Relaxed point defects in CaIn2Se4 (Fddd)

Each is one defect in a periodic cell, named by the atoms that it adds and removes. Nearby atoms may have rearranged, and its site needn't be the most stable one. Unless it was free, the lattice is the bulk crystal's, which may come from another functional.

Se in place of one Ca atom (Ca7In16Se33, charge -2), loosely relaxed in r2SCAN:
56
Lattice="-6.7696 10.694 0 -6.7696 -10.694 0 -6.7696 0 10.8828" pbc="T T T"
Se -3.384 3.345 0.012
Se -6.784 1.921 0.063
Se -6.754 8.681 0.055
In -8.419 -5.387 0.285
In -8.539 -0.019 0.319
In -8.773 5.497 0.715
In -1.205 -0.011 1.254
Se -6.472 5.331 1.862
Se -6.591 -5.426 2.025
Se -3.685 -0.1 2.001
Se -10.409 -0.024 2.024
Ca -5.521 -2.686 2.63
Ca -11.924 -2.659 2.697
Ca -5.11 2.626 2.706
Se -9.931 6.373 2.958
Se -10.422 -5.378 3.396
Se -13.43 -0.125 3.494
Se -6.622 -0.024 3.509
Se -10.532 4.185 3.94
In -7.996 -5.536 4.232
In -9.091 0.028 4.242
In -15.28 -0.111 5.225
In -8.499 5.21 5.22
Se -10.226 -8.827 5.426
Se -13.58 -3.492 5.446
Se -6.742 -3.519 5.374
Se -10.202 -2.034 5.431
Se -6.708 3.289 5.411
In -11.836 -5.409 5.611
Se -13.801 3.189 5.611
In -5.164 -0.063 5.722
Se -10.152 1.903 5.701
Se -10.231 8.677 5.665
In -12.149 5.089 6.268
In -11.455 -0.122 6.686
Se -9.97 -5.4 7.325
Se -13.874 -0.073 7.472
Se -7.002 -0.118 7.476
Se -9.889 5.276 7.495
Ca -8.438 -2.785 8.001
Ca -15.345 -2.711 8.211
Ca -15.267 2.76 8.219
Ca -8.514 2.548 8.273
Se -13.629 5.357 8.759
Se -13.828 -5.404 8.896
Se -10.03 -0.065 8.886
Se -16.705 0.028 8.966
In -11.367 -5.37 9.565
In -19.153 -0.012 9.727
Se -10.139 -3.269 10.449
In -11.818 5.321 10.531
In -11.848 -0.034 10.66
Se -13.674 -8.746 10.802
Se -16.854 3.426 10.771
Se -16.887 -3.415 10.852
Se -13.597 -1.979 10.863

Se in place of one Ca atom (Ca7In16Se33, charge -4), loosely relaxed in r2SCAN:
56
Lattice="-6.7696 10.694 0 -6.7696 -10.694 0 -6.7696 0 10.8828" pbc="T T T"
Se -6.733 8.788 0.031
Se -6.564 1.828 0.071
Se -3.452 3.325 0.133
Se -10.021 3.472 0.135
In -8.44 0.03 0.189
In -8.49 -5.394 0.283
In -1.508 0.336 1.088
In -9.038 5.632 1.257
Se -10.299 0.045 1.965
Se -6.562 5.415 2.03
Se -6.774 -5.633 2.123
Se -3.777 -0.953 2.116
Se -5.281 -2.913 2.451
Ca -11.9 2.627 2.555
Ca -11.982 -2.531 2.76
Ca -5.147 2.745 2.835
Se -13.3 0.085 3.376
Se -10.453 6.064 3.38
Se -10.438 -5.238 3.511
Se -6.573 0.177 3.453
In -8.962 0.147 4.253
In -8.019 -5.303 4.401
In -8.518 4.969 4.906
In -15.139 -0.013 5.134
Se -10.122 -8.781 5.299
Se -10.165 -1.887 5.395
Se -10.202 2.108 5.421
Se -13.611 -3.416 5.457
Se -13.547 3.379 5.523
In -5.077 -0.088 5.584
Se -10.042 8.755 5.629
In -11.865 -5.257 5.729
Se -6.837 -3.381 5.702
Se -6.486 3.275 5.683
In -11.34 0.074 6.643
In -12.282 5.335 6.731
Se -9.933 -5.395 7.392
Se -6.911 -0.051 7.407
Se -13.779 0.083 7.398
Se -9.829 5.273 7.408
Ca -15.215 -2.683 8.041
Ca -15.211 2.709 8.057
Ca -8.328 -2.685 8.198
Ca -8.262 2.645 8.151
Se -13.798 -5.349 8.947
Se -9.965 0.02 8.893
Se -16.665 0.118 8.88
Se -13.716 5.236 8.952
In -11.318 -5.404 9.649
In -19.096 0.004 9.698
Se -10.037 -3.333 10.462
Se -13.745 -2.034 10.592
Se -13.304 -8.539 10.659
In -11.886 5.312 10.716
In -11.753 -0.341 10.768
Se -16.948 -3.425 10.861

Se in place of one Ca atom (Ca7In16Se33, charge +1, atomic moments summing to 0.7 μB), loosely relaxed in r2SCAN:
56
Lattice="-6.7696 10.694 0 -6.7696 -10.694 0 -6.7696 0 10.8828" pbc="T T T"
Se -3.432 -3.375 0.012
In -8.519 -0.022 0.139
In -8.425 -5.406 0.22
In -1.261 0.016 1.127
In -8.934 5.358 1.128
Se -6.508 -5.452 1.902
Se -10.377 0.016 1.909
Se -6.494 5.392 1.915
Se -3.636 0.006 2.024
Ca -11.91 2.574 2.584
Ca -5.088 2.716 2.574
Ca -11.811 -2.613 2.668
Se -10.367 -5.257 3.407
Se -13.406 -0.028 3.382
Se -6.572 0.074 3.409
Se -10.243 5.107 3.422
Se -4.712 -2.768 3.93
In -7.9 -5.422 4.04
In -9.007 0.055 4.167
In -15.222 0.127 5.141
In -8.404 5.247 5.189
Se -6.54 -3.404 5.342
Se -10.125 -8.611 5.394
Se -13.59 -3.395 5.401
Se -10.128 -1.984 5.361
Se -10.188 1.982 5.449
Se -13.593 3.346 5.405
Se -6.609 3.38 5.395
In -11.764 -5.262 5.644
In -5.375 0.497 5.659
Se -10.411 8.978 5.801
In -11.361 -0.052 6.601
In -12.248 5.168 6.632
Se -13.827 -0.013 7.349
Se -9.936 -5.262 7.417
Se -9.835 5.31 7.39
Se -7.084 -0.01 7.46
Ca -8.543 2.572 8.242
Ca -15.245 2.747 8.18
Ca -15.034 -2.737 8.295
Ca -8.603 -2.649 8.502
Se -16.721 -0.003 8.77
Se -13.69 5.419 8.791
Se -13.772 -5.448 8.866
Se -10.081 -0.048 8.905
In -19.131 -0.012 9.634
In -11.342 -5.35 9.664
In -11.849 5.383 10.576
In -11.881 -0.122 10.738
Se -13.551 -8.72 10.836
Se -16.868 -3.407 10.834
Se -13.645 -2.012 10.84
Se -13.545 1.921 10.823
Se -16.879 3.349 10.82
Se -10.198 3.374 10.826
Se -13.528 8.714 10.874

Se in place of one Ca atom (Ca7In16Se33, charge +3, atomic moments summing to 0.6 μB), loosely relaxed in r2SCAN:
56
Lattice="-6.7696 10.694 0 -6.7696 -10.694 0 -6.7696 0 10.8828" pbc="T T T"
Se -3.451 -3.389 0.013
Se -6.692 -1.989 0.1
Se -6.808 1.896 0.088
Se -6.801 8.634 0.128
In -8.397 -5.619 0.179
Se -10.067 -3.58 0.157
In -8.517 -0.108 0.272
In -1.045 0.05 1.247
In -8.985 5.339 1.178
Se -6.607 -5.638 1.972
Se -10.361 -0.035 2.02
Se -6.545 5.32 1.961
Se -3.457 0.538 2.205
Ca -5.281 -3.116 2.536
Ca -11.714 2.636 2.65
Se -6.722 2.787 2.772
Ca -11.858 -2.575 2.877
Se -10.344 -5.325 3.358
Se -6.703 0.207 3.404
Se -10.319 5.272 3.444
Se -13.211 0.136 3.485
Se -3.366 -1.219 3.922
In -7.951 -5.351 4.246
In -9.085 0.026 4.326
In -14.977 0.52 5.247
In -8.504 5.436 5.214
Se -6.676 -3.325 5.321
Se -6.738 3.455 5.266
Se -13.542 -3.337 5.464
Se -10.177 -1.993 5.533
In -5.154 0.26 5.5
Se -13.535 3.397 5.497
In -11.73 -5.263 5.567
Se -10.166 1.991 5.616
Se -10.145 -8.601 5.844
In -12.31 5.417 6.639
In -11.327 -0.026 6.805
Se -9.939 -5.275 7.408
Se -6.868 -0.141 7.369
Se -9.873 5.482 7.431
Se -13.794 -0.001 7.514
Ca -8.466 -2.711 8.168
Ca -8.521 2.491 8.228
Ca -15.166 2.833 8.285
Ca -14.857 -2.803 8.352
Se -13.737 -5.532 8.837
Se -16.656 -0.35 8.91
Se -13.654 5.406 8.903
Se -9.926 -0.124 9.046
In -11.315 -5.405 9.644
In -19.1 -0.19 9.661
In -11.806 5.159 10.658
Se -13.415 -8.789 10.776
In -11.766 0.008 10.828
Se -10.132 3.167 10.755
Se -16.849 3.317 10.836

Se in place of one Ca atom (Ca7In16Se33, charge -1, atomic moments summing to 0.7 μB), relaxed in r2SCAN:
56
Lattice="-6.7696 10.694 0 -6.7696 -10.694 0 -6.7696 0 10.8828" pbc="T T T"
Se -10.134 -3.453 0.028
Se -6.776 1.883 0.016
Se -6.791 8.645 0.01
Se -3.397 3.289 0.088
In -8.478 5.34 0.238
In -8.447 -5.433 0.34
In -8.552 -0.029 0.267
In -1.213 -0.041 1.233
Se -3.687 -0.153 1.994
Se -10.412 -0.034 1.979
Se -6.57 5.297 1.959
Se -6.628 -5.452 2.088
Ca -11.908 -2.655 2.63
Ca -5.829 -2.655 2.637
Ca -5.074 2.61 2.701
Se -9.956 6.966 2.859
Se -10.479 -5.376 3.454
Se -13.411 -0.142 3.457
Se -6.636 0.045 3.498
Se -10.353 4.808 3.74
In -9.117 0.077 4.213
In -8.064 -5.535 4.288
In -15.238 -0.139 5.197
Se -10.183 -8.851 5.399
Se -6.822 -3.491 5.433
Se -10.218 -1.991 5.406
In -8.407 5.108 5.441
Se -13.632 -3.505 5.507
Se -10.116 1.985 5.648
Se -13.715 3.25 5.615
Se -6.626 3.25 5.571
Se -10.2 8.641 5.647
In -11.825 -5.368 5.698
In -5.144 -0.078 5.686
In -12.033 5.172 6.016
In -11.417 -0.038 6.654
Se -9.987 -5.364 7.435
Se -6.985 -0.157 7.439
Se -13.847 -0.054 7.439
Se -9.986 5.229 7.561
Ca -8.464 -2.749 8.056
Ca -15.295 -2.736 8.208
Ca -15.271 2.69 8.183
Ca -8.502 2.456 8.266
Se -13.882 -5.458 8.95
Se -10.023 -0.137 8.882
Se -16.71 -0.044 8.914
Se -13.684 5.335 8.894
In -11.439 -5.494 9.663
In -19.154 -0.054 9.695
Se -10.186 -3.42 10.626
In -11.841 -0.073 10.657
In -11.816 5.274 10.652
Se -13.663 -8.786 10.78
Se -13.616 -2.007 10.803
Se -16.844 3.327 10.792

Se in place of one Ca atom (Ca7In16Se33, charge -3, atomic moments summing to 0.6 μB), loosely relaxed in r2SCAN:
56
Lattice="-6.7696 10.694 0 -6.7696 -10.694 0 -6.7696 0 10.8828" pbc="T T T"
Se -6.62 1.881 0.076
Se -3.383 3.327 0.139
Se -10.134 3.463 0.14
In -8.493 0.074 0.2
In -8.47 -5.334 0.274
In -1.413 -0.045 1.083
In -9.017 5.561 1.261
Se -10.331 0.084 1.995
Se -6.544 5.386 2.03
Se -6.697 -5.407 2.107
Se -3.812 -0.833 2.078
Se -5.277 -3.036 2.275
Ca -11.92 2.698 2.626
Ca -11.893 -2.566 2.774
Ca -5.195 2.734 2.863
Se -13.379 0.045 3.342
Se -10.377 5.924 3.423
Se -10.421 -5.238 3.499
Se -6.568 0.138 3.463
In -8.957 0.152 4.266
In -8.005 -5.242 4.389
In -8.469 5.03 4.992
In -15.179 -0.025 5.142
Se -10.136 -8.768 5.303
Se -10.158 -1.89 5.406
Se -13.542 3.392 5.437
Se -13.589 -3.418 5.46
Se -10.2 2.093 5.469
In -5.093 -0.067 5.613
Se -10.08 8.746 5.613
In -11.838 -5.265 5.726
Se -6.757 -3.358 5.658
Se -6.509 3.292 5.661
In -11.337 0.056 6.674
In -12.254 5.318 6.687
Se -9.917 -5.381 7.393
Se -6.93 -0.009 7.439
Se -13.792 0.087 7.381
Se -9.813 5.276 7.427
Ca -15.225 -2.675 8.031
Ca -15.211 2.722 8.01
Ca -8.305 -2.717 8.104
Ca -8.367 2.65 8.203
Se -9.986 0.001 8.929
Se -16.692 0.186 8.879
Se -13.674 5.209 8.91
Se -13.763 -5.361 8.953
In -11.291 -5.317 9.665
In -19.103 0.082 9.707
Se -9.869 -3.337 10.465
Se -13.794 -1.99 10.585
In -11.838 -0.266 10.739
In -11.874 5.261 10.711
Se -13.537 -8.643 10.845
Se -16.987 -3.422 10.85
Se -13.394 8.727 10.868

Se in place of one In atom (Ca8In15Se33, charge +3), loosely relaxed in r2SCAN:
56
Lattice="-6.7696 10.694 0 -6.7696 -10.694 0 -6.7696 0 10.8828" pbc="T T T"
Se -10.155 3.392 0.009
Se -3.265 3.387 0.01
In -8.427 -5.251 0.279
Se -3.15 -3.31 0.287
In -8.438 0.027 0.271
In -1.356 -0.045 1.116
In -8.871 5.165 1.365
Se -6.531 -5.394 1.99
Se -10.361 0.039 1.952
Se -3.744 0.046 1.981
Se -6.423 5.347 1.986
Ca -5.068 2.701 2.764
Ca -11.775 -2.7 2.9
Ca -5.103 -2.669 2.911
Ca -11.806 2.681 2.898
Se -13.392 -0.023 3.266
Se -10.379 -5.329 3.494
Se -10.332 5.3 3.508
Se -6.568 -0.002 3.58
In -7.936 -5.356 4.224
In -9.042 0.038 4.226
In -15.221 0.014 5.065
In -8.455 5.328 5.239
Se -10.122 -8.685 5.359
Se -6.736 -3.346 5.411
Se -10.256 -1.938 5.434
Se -10.113 8.72 5.41
Se -13.529 -3.396 5.46
Se -10.221 1.988 5.482
Se -13.529 3.375 5.464
Se -6.762 3.356 5.494
In -11.837 -5.371 5.699
In -4.97 0.027 5.657
In -12.299 5.366 6.629
In -11.466 0.026 6.691
Se -9.934 -5.287 7.423
Se -14.006 0.041 7.417
Se -9.875 5.362 7.453
Se -6.684 -0.051 7.635
Ca -8.472 -2.693 7.794
Ca -8.582 2.711 8.144
Ca -15.114 2.858 8.142
Ca -15.179 -2.729 8.159
Se -10.005 -0.044 8.824
Se -16.643 0.188 8.815
Se -13.668 5.424 8.868
Se -13.735 -5.334 8.953
In -11.271 -5.361 9.621
Se -18.993 -0.104 9.661
Se -13.425 -8.953 10.625
In -11.852 0.016 10.608
In -11.805 5.324 10.611
Se -13.549 -1.954 10.847
Se -13.528 1.995 10.841
Se -14.528 8.341 10.753
Se -16.96 -3.33 10.878

Se in place of one In atom (Ca8In15Se33, charge +1), relaxed in r2SCAN:
56
Lattice="-6.7696 10.694 0 -6.7696 -10.694 0 -6.7696 0 10.8828" pbc="T T T"
Se -3.383 -3.363 0.006
Se -6.789 -1.966 0.005
Se -6.767 1.959 0.011
Se -10.155 3.338 -0.001
Se -3.391 3.39 0.009
In -8.503 0.001 0.165
In -8.453 -5.327 0.261
In -1.289 0.013 1.204
In -8.95 5.325 1.179
Se -10.354 0.028 1.948
Se -6.598 -5.413 2.016
Se -3.705 -0.031 1.979
Se -6.51 5.43 1.952
Ca -5.095 -2.751 2.733
Ca -5.107 2.687 2.737
Ca -11.793 -2.637 2.784
Ca -11.805 2.695 2.795
Se -13.362 0.022 3.378
Se -10.318 5.326 3.43
Se -10.413 -5.336 3.473
Se -6.506 -0.031 3.596
In -8.991 -0.001 4.199
In -7.978 -5.356 4.267
In -15.176 0.009 5.182
In -8.467 5.334 5.191
Se -10.12 -8.712 5.415
Se -6.766 -3.347 5.438
Se -10.165 -1.988 5.417
Se -10.128 1.984 5.438
Se -6.76 3.365 5.445
Se -10.085 8.709 5.416
Se -13.54 -3.392 5.451
Se -13.536 3.364 5.461
In -11.837 -5.36 5.694
In -4.964 -0.013 5.728
In -11.364 -0.001 6.62
In -12.331 5.368 6.623
Se -13.803 0.024 7.424
Se -9.897 5.34 7.411
Se -9.992 -5.35 7.458
Se -6.732 -0.019 7.665
Ca -8.554 -2.756 8.137
Ca -15.192 -2.7 8.155
Ca -15.207 2.742 8.161
Ca -8.572 2.691 8.181
Se -16.617 -0.014 8.768
Se -13.799 -5.385 8.924
Se -9.968 -0.037 8.852
Se -13.71 5.387 8.868
In -11.364 -5.361 9.711
Se -19.118 0.014 9.778
In -11.845 -0.01 10.608
In -11.853 5.364 10.62
Se -13.703 -8.704 10.797
Se -13.613 8.747 10.776
Se -16.917 -3.366 10.879

Se in place of one In atom (Ca8In15Se33, charge +2, atomic moments summing to 0.6 μB), loosely relaxed in r2SCAN:
56
Lattice="-6.7696 10.694 0 -6.7696 -10.694 0 -6.7696 0 10.8828" pbc="T T T"
Se -10.19 -3.339 0.019
Se -10.18 3.381 0.015
Se -3.309 3.401 0.014
In -8.482 0.004 0.192
In -8.434 -5.263 0.282
Se -3.107 -3.324 0.282
In -1.395 -0.024 1.132
In -8.866 5.154 1.35
Se -10.366 0.037 1.93
Se -6.535 -5.384 1.998
Se -3.781 0.023 1.981
Se -6.425 5.339 1.999
Ca -5.065 2.686 2.769
Ca -11.767 -2.69 2.876
Ca -5.083 -2.668 2.903
Ca -11.823 2.669 2.869
Se -13.399 -0.04 3.263
Se -10.369 -5.337 3.503
Se -10.321 5.301 3.505
Se -6.532 -0.004 3.602
In -7.926 -5.364 4.237
In -9.01 0.036 4.176
In -15.197 0.004 5.09
In -8.442 5.331 5.24
Se -10.105 -8.694 5.375
Se -6.713 -3.362 5.423
Se -10.193 -1.957 5.385
Se -10.163 1.996 5.432
Se -10.11 8.726 5.414
Se -13.517 -3.391 5.46
Se -13.517 3.364 5.467
Se -6.745 3.361 5.498
In -11.824 -5.365 5.71
In -4.972 0.034 5.727
In -11.414 0.022 6.611
In -12.289 5.347 6.649
Se -9.928 -5.296 7.44
Se -13.879 0.025 7.368
Se -9.858 5.357 7.456
Se -6.755 -0.024 7.637
Ca -8.46 -2.671 7.797
Ca -15.173 -2.686 8.173
Ca -8.578 2.682 8.167
Ca -15.14 2.757 8.162
Se -10.025 -0.037 8.806
Se -16.582 0.051 8.773
Se -13.685 5.394 8.868
Se -13.729 -5.317 8.962
In -11.265 -5.328 9.651
Se -19.104 0.056 9.696
In -11.871 0.015 10.587
In -11.828 5.339 10.616
Se -13.688 -8.832 10.715
Se -14.466 8.418 10.717
Se -13.545 -1.966 10.867
Se -13.552 1.985 10.859

Ca in place of one Se atom (Ca9In16Se31, charge +2), loosely relaxed in r2SCAN:
56
Lattice="-6.7696 10.694 0 -6.7696 -10.694 0 -6.7696 0 10.8828" pbc="T T T"
In -8.456 -5.326 0.042
Se -6.917 -1.939 0.063
Se -6.849 1.942 0.086
Se -6.861 -8.763 0.438
In -8.599 0.025 0.372
Se -6.806 8.777 0.518
In -8.887 5.471 0.945
Se -6.581 -5.166 1.763
Se -6.475 5.26 1.752
In -1.19 0.012 1.866
Se -3.784 -0.029 2.144
Ca -11.662 3.155 2.245
Se -10.436 0.087 2.298
Ca -11.61 -3.007 2.395
Ca -5.188 -2.659 2.831
Ca -5.253 2.609 2.773
Se -10.243 5.53 3.215
Se -10.373 -5.529 3.284
Se -6.56 -0.035 3.692
In -7.928 -5.485 3.982
Ca -12.341 0.243 4.513
In -8.915 0.006 4.561
In -15.477 -0.008 4.73
Se -13.355 3.202 4.97
In -8.432 5.465 5.011
Se -13.452 -3.285 5.096
Se -6.849 -3.51 5.297
Se -6.8 3.452 5.31
In -11.816 -5.309 5.497
Se -10.233 -8.739 5.563
Se -10.316 -1.927 5.617
Se -10.226 8.717 5.552
Se -10.206 1.922 5.775
In -5.125 -0.007 5.938
In -12.276 5.215 6.369
Se -13.801 0.025 7.126
Se -9.965 -5.386 7.245
Se -9.865 5.364 7.212
In -11.202 -0.051 7.285
Se -6.982 -0.073 7.702
Ca -8.493 -2.839 8.028
Ca -15.36 -2.578 8.101
Ca -15.36 2.615 8.097
Ca -8.476 2.707 8.155
Se -13.68 5.206 8.606
Se -13.793 -5.325 8.713
Se -16.811 0.031 9.083
Se -9.822 -0.04 9.332
In -11.356 -5.29 9.477
In -19.22 -0.012 10.022
In -11.861 5.207 10.395
Se -16.993 -3.418 10.644
Se -10.134 -3.312 10.613
Se -16.864 3.431 10.674
Se -10.091 3.352 10.704
In -11.937 -0.029 10.807

Ca in place of one Se atom (Ca9In16Se31, charge +4), relaxed in r2SCAN:
56
Lattice="-6.7696 10.694 0 -6.7696 -10.694 0 -6.7696 0 10.8828" pbc="T T T"
Se -6.777 -2.007 0.028
Se -3.85 3.506 0.019
Se -6.826 -8.702 0.058
Se -6.645 8.687 0.078
In -8.457 -5.621 0.227
In -8.964 -0.702 0.251
In -1.098 -0.012 1.327
In -9.119 5.467 1.326
Se -6.627 5.201 1.927
Se -6.638 -5.43 2
Se -3.57 -0.059 2.061
Se -10.399 0.092 2.123
Ca -11.95 2.698 2.854
Ca -5.192 -2.708 2.98
Ca -11.86 -2.455 3.002
Ca -4.742 2.76 3.002
Se -10.43 -5.178 3.437
Se -6.524 0.073 3.375
Se -10.453 5.358 3.504
Se -13.335 0.083 3.589
In -8.006 -5.297 4.253
In -8.911 0.05 4.323
In -8.512 5.334 5.199
In -15.189 -0.068 5.315
Se -10.184 -8.795 5.385
Se -13.623 -3.344 5.427
Se -13.604 3.391 5.443
Se -6.743 3.414 5.366
Se -6.761 -3.36 5.493
Se -10.176 -1.926 5.487
Se -10.154 2.025 5.472
Se -10.165 8.72 5.505
In -11.882 -5.271 5.646
In -5.15 -0.049 5.641
In -12.282 5.312 6.598
In -11.407 0.063 6.654
Se -9.999 -5.271 7.353
Se -6.969 -0.009 7.41
Se -9.875 5.298 7.446
Se -13.804 0.15 7.581
Ca -15.563 2.763 7.67
Ca -8.484 -2.626 8.025
Ca -8.388 2.619 7.957
Ca -15.182 -2.729 8.062
Se -9.904 0.03 8.839
Se -13.776 -5.518 8.917
Se -16.726 0.072 8.897
Se -13.713 5.36 8.863
In -11.304 -5.49 9.595
In -19.182 0.043 9.67
Se -10.155 -3.387 10.69
In -11.313 -0.818 10.707
Ca -13.577 3.194 10.733
In -11.951 5.933 10.675
Se -16.616 -3.359 10.836
Se -16.592 3.322 10.827

Ca in place of one Se atom (Ca9In16Se31, charge -2), loosely relaxed in r2SCAN:
56
Lattice="-6.7696 10.694 0 -6.7696 -10.694 0 -6.7696 0 10.8828" pbc="T T T"
Se -6.651 -8.808 0.096
Se -9.85 -3.274 0.083
Se -6.767 -1.918 0.062
Se -6.476 2.002 0.058
Se -6.551 8.621 0.122
In -8.326 0.168 0.21
Se -3.055 3.212 0.31
In -8.526 5.26 0.322
In -8.358 -5.354 0.402
In -1.063 -0.096 1.255
Se -6.433 -5.396 2.038
Se -3.498 -0.258 2.013
Se -10.143 0.401 2.009
Ca -11.308 -2.267 2.421
Ca -4.727 2.46 2.617
Ca -5.041 -2.922 2.802
Se -11.39 -5.155 3.011
Ca -11.894 2.822 3.002
Ca -7.4 5.568 3.082
Se -13.254 -0.015 3.52
Se -6.4 -0.034 3.478
Se -10.207 5.285 3.513
In -8.349 -5.359 4.295
In -8.814 0.142 4.285
In -15.159 -0.057 5.246
Se -6.938 3.418 5.222
Se -10.111 -1.925 5.296
Se -10.13 -8.739 5.367
Se -6.603 -3.227 5.44
Se -10.106 1.996 5.536
Se -13.425 3.231 5.527
In -12.037 -5.256 5.568
Se -13.958 -3.46 5.558
Se -10.135 8.744 5.552
In -5.081 -0.025 5.74
In -8.891 5.146 5.728
In -11.374 -0.004 6.583
In -12.522 5.362 6.585
Se -10.112 -5.225 7.18
Se -13.756 -0.041 7.473
Se -6.875 0.074 7.551
Se -10.252 5.229 7.849
Ca -8.476 -2.684 7.853
Ca -15.345 2.858 7.897
Ca -15.248 -2.716 8.356
Ca -8.525 2.556 8.627
Se -14.083 5.45 8.696
Se -9.931 -0.073 8.817
Se -13.892 -5.441 8.899
Se -16.549 -0.015 8.898
In -11.412 -5.324 9.533
In -18.952 -0.03 9.763
Se -16.981 3.287 10.425
Se -10.278 -3.348 10.69
In -11.685 -0.151 10.665
In -11.991 5.296 10.824

Ca in place of one Se atom (Ca9In16Se31, charge -4), relaxed in r2SCAN:
56
Lattice="-6.7696 10.694 0 -6.7696 -10.694 0 -6.7696 0 10.8828" pbc="T T T"
Se -3.26 -3.513 0.015
Se -3.366 3.363 0.108
In -8.531 -5.311 0.288
In -8.307 0.057 0.402
Se -9.543 -2.995 0.766
In -1.232 0.017 1.149
In -8.767 5.271 1.087
Se -6.29 5.321 1.78
Se -6.593 -5.513 2.001
Se -3.59 -0.08 2.089
Se -10.593 0.094 2.099
Ca -5.027 -2.803 2.319
Ca -11.776 -2.627 2.817
Ca -4.791 2.622 2.899
Ca -11.954 2.568 2.953
Se -10.298 5.155 3.292
Se -6.621 -0.019 3.395
Se -13.424 -0.073 3.471
Se -10.493 -5.355 3.576
In -8.029 -5.317 4.188
In -9.091 0.012 4.196
In -15.356 -0.166 5.128
In -8.578 5.277 5.174
Se -13.716 3.271 5.303
Se -10.306 -8.847 5.425
Se -13.675 -3.414 5.367
Se -6.808 -3.375 5.374
Se -6.831 3.34 5.413
Se -10.278 8.591 5.417
Se -10.222 -1.991 5.495
Se -10.218 1.95 5.556
In -5.234 -0.179 5.661
In -11.981 -5.352 5.78
In -12.416 5.251 6.497
In -11.361 -0.039 6.817
Se -7.066 -0.078 7.43
Se -13.866 0.09 7.398
Se -10.01 5.286 7.367
Se -10.256 -5.365 7.58
Ca -15.62 2.744 7.816
Ca -8.665 -2.831 8.229
Ca -8.56 2.629 8.333
Ca -14.997 -2.554 8.569
Se -13.952 5.112 8.58
Se -16.723 -0.077 8.817
Se -14.066 -5.337 8.872
Se -9.928 -0.05 8.986
In -19.095 -0.055 9.61
In -11.579 -5.925 10.127
In -11.654 6.562 10.121
Ca -12.979 3.405 10.533
Se -12.978 -2.088 10.587
In -12.002 0.379 10.738
Se -13.547 8.679 10.815
Se -13.422 -8.738 10.87
Se -15.78 2.929 10.856

Ca in place of one Se atom (Ca9In16Se31, charge +1, atomic moments summing to 0.6 μB), loosely relaxed in r2SCAN:
56
Lattice="-6.7696 10.694 0 -6.7696 -10.694 0 -6.7696 0 10.8828" pbc="T T T"
In -8.451 -5.316 0.039
In -5.111 -0.03 0.012
Se -6.842 -8.691 0.115
Se -6.875 -1.939 0.121
Se -6.809 1.939 0.134
Se -6.807 8.739 0.271
In -8.57 0.021 0.408
In -8.909 5.443 0.974
Se -6.594 -5.183 1.778
Se -6.487 5.266 1.756
In -14.459 0.069 1.865
Se -3.627 -0.023 2.171
Ca -11.781 3.061 2.156
Ca -11.714 -2.944 2.313
Se -10.479 0.083 2.264
Ca -5.192 2.593 2.805
Ca -5.139 -2.646 2.851
Se -10.287 5.442 3.227
Se -10.399 -5.463 3.284
Se -6.591 -0.03 3.634
In -7.957 -5.471 4
In -8.953 0.015 4.529
Ca -12.468 0.212 4.586
In -15.532 -0.009 4.801
Se -13.4 3.199 4.988
In -8.456 5.451 5.01
Se -13.496 -3.264 5.076
Se -6.851 -3.515 5.305
Se -6.789 3.476 5.311
In -11.826 -5.264 5.504
Se -10.326 -8.706 5.625
Se -10.306 -1.921 5.637
Se -10.319 8.684 5.615
Se -10.208 1.916 5.793
In -5.178 -0.008 5.879
In -12.275 5.202 6.363
Se -9.962 -5.348 7.249
Se -9.868 5.345 7.223
In -11.162 -0.051 7.324
Se -13.739 0.021 7.27
Se -7.031 -0.087 7.619
Ca -8.453 -2.811 8.126
Ca -15.353 -2.557 8.092
Ca -15.337 2.595 8.091
Ca -8.434 2.663 8.228
Se -13.678 5.189 8.608
Se -13.794 -5.299 8.708
Se -16.74 0.026 9.074
Se -9.787 -0.053 9.38
In -11.357 -5.307 9.477
In -19.192 -0.019 9.886
In -11.866 5.219 10.401
Se -16.984 -3.413 10.634
Se -10.165 -3.335 10.658
Se -16.848 3.417 10.665
Se -10.098 3.365 10.729

Ca in place of one Se atom (Ca9In16Se31, charge +5, atomic moments summing to 0.7 μB), relaxed in r2SCAN:
56
Lattice="-6.7696 10.694 0 -6.7696 -10.694 0 -6.7696 0 10.8828" pbc="T T T"
Se -6.837 -8.706 0.065
Se -6.77 -2.035 0.079
Se -3.824 3.533 0.097
Se -6.639 8.683 0.095
In -8.411 -5.605 0.202
In -8.971 -0.747 0.247
In -1.103 -0.014 1.339
In -9.117 5.467 1.326
Se -6.623 5.171 1.923
Se -6.613 -5.422 1.992
Se -3.574 -0.077 2.066
Se -10.413 0.058 2.114
Ca -11.954 2.695 2.847
Ca -5.238 -2.708 2.966
Ca -11.915 -2.426 3.01
Ca -4.752 2.763 3.023
Se -10.423 -5.105 3.429
Se -6.524 0.102 3.387
Se -10.456 5.387 3.502
Se -13.345 0.102 3.61
In -7.991 -5.293 4.236
In -8.919 0.03 4.297
In -8.514 5.33 5.184
In -15.204 -0.054 5.329
Se -10.199 -8.79 5.398
Se -13.625 -3.346 5.409
Se -10.152 2.021 5.438
Se -13.609 3.393 5.433
Se -6.737 3.421 5.364
Se -6.759 -3.359 5.494
Se -10.174 -1.902 5.543
Se -10.169 8.726 5.532
In -11.882 -5.262 5.648
In -5.163 -0.048 5.654
In -12.284 5.309 6.596
In -11.444 0.112 6.654
Se -9.972 -5.271 7.321
Se -6.983 -0.033 7.422
Se -9.872 5.249 7.434
Se -13.822 0.146 7.596
Ca -15.562 2.765 7.682
Ca -8.341 2.613 7.937
Ca -15.166 -2.761 8.038
Ca -8.451 -2.64 8.04
Se -13.743 -5.522 8.892
Se -16.731 0.082 8.909
Se -9.95 0.099 8.854
Se -13.706 5.336 8.866
In -11.274 -5.493 9.568
In -19.184 0.042 9.68
Se -16.602 -3.373 10.743
Se -10.121 -3.391 10.653
In -11.31 -0.858 10.715
Ca -13.592 3.16 10.733
In -11.964 5.952 10.681
Se -16.603 3.319 10.835
